Relaxed point defects in Ni9Al4Si12 (F-43m)

Each is one defect in a periodic cell, named by the atoms that it adds and removes. Nearby atoms may have rearranged, and its site needn't be the most stable one. Unless it was free, the lattice is the bulk crystal's, which may come from another functional.

One Ni vacancy (Al16Ni35Si48), relaxed in r2SCAN:
99
Lattice="0 10.8844 0 -10.8844 0 0 0 0 10.8844" pbc="T T T"
Ni -8.096 0 0
Ni -2.789 0 0
Ni -5.442 2.663 0
Ni 0 2.789 0
Ni -8.221 5.442 0
Ni -5.442 5.442 0
Ni -2.663 5.442 0
Ni 0 8.096 0
Ni -5.442 8.221 0
Si -1.345 1.345 1.345
Si -9.539 9.539 1.345
Al -9.534 1.351 1.351
Si -6.821 1.373 1.373
Si -4.095 1.351 1.351
Al -6.855 4.029 1.409
Si -9.511 4.064 1.373
Si -4.053 4.053 1.384
Si -1.351 4.095 1.351
Si -9.533 6.79 1.351
Si -6.831 6.831 1.384
Si -1.373 6.821 1.373
Al -4.029 6.855 1.409
Si -6.79 9.533 1.351
Si -4.064 9.511 1.373
Al -1.351 9.534 1.351
Ni -5.442 0 2.663
Ni -8.186 2.699 2.699
Ni -2.707 2.707 2.707
Ni 0 5.442 2.663
Ni -8.177 8.177 2.707
Ni -2.699 8.186 2.699
Ni 0 0 2.789
Ni -5.442 5.442 2.786
Al -6.855 1.409 4.029
Al -9.476 4.029 4.029
Al -1.409 6.855 4.029
Al -4.029 9.476 4.029
Si -9.511 1.373 4.064
Si -4.053 1.384 4.053
Si -1.351 1.351 4.095
Si -6.829 4.056 4.056
Si -4.082 4.082 4.082
Si -1.384 4.053 4.053
Si -9.5 6.831 4.053
Si -6.803 6.803 4.082
Si -4.056 6.829 4.056
Si -9.533 9.533 4.095
Si -6.831 9.5 4.053
Si -1.373 9.511 4.064
Ni -8.221 0 5.442
Ni -5.442 0 5.442
Ni -2.663 0 5.442
Ni 0 2.663 5.442
Ni -5.442 2.786 5.442
Ni -8.098 5.442 5.442
Ni -2.786 5.442 5.442
Ni 0 5.442 5.442
Ni -5.442 8.098 5.442
Ni 0 8.221 5.442
Si -9.533 1.351 6.79
Si -6.831 1.384 6.831
Si -1.373 1.373 6.821
Si -9.5 4.053 6.831
Si -6.803 4.082 6.803
Si -4.056 4.056 6.829
Si -6.829 6.829 6.829
Si -4.082 6.803 6.803
Si -1.384 6.831 6.831
Si -9.511 9.511 6.821
Si -4.053 9.5 6.831
Si -1.351 9.533 6.79
Al -4.029 1.409 6.855
Al -1.409 4.029 6.855
Al -9.476 6.855 6.855
Al -6.855 9.476 6.855
Ni 0 0 8.096
Ni -5.442 5.442 8.098
Ni -5.442 0 8.221
Ni -8.177 2.707 8.177
Ni -2.699 2.699 8.186
Ni 0 5.442 8.221
Ni -8.186 8.186 8.186
Ni -2.707 8.177 8.177
Si -9.539 1.345 9.539
Si -6.79 1.351 9.533
Si -4.064 1.373 9.511
Al -1.351 1.351 9.534
Al -4.029 4.029 9.476
Si -9.533 4.095 9.533
Si -6.831 4.053 9.5
Si -1.373 4.064 9.511
Si -9.511 6.821 9.511
Si -4.053 6.831 9.5
Si -1.351 6.79 9.533
Al -6.855 6.855 9.476
Al -9.534 9.534 9.534
Si -6.821 9.511 9.511
Si -4.095 9.533 9.533
Si -1.345 9.539 9.539
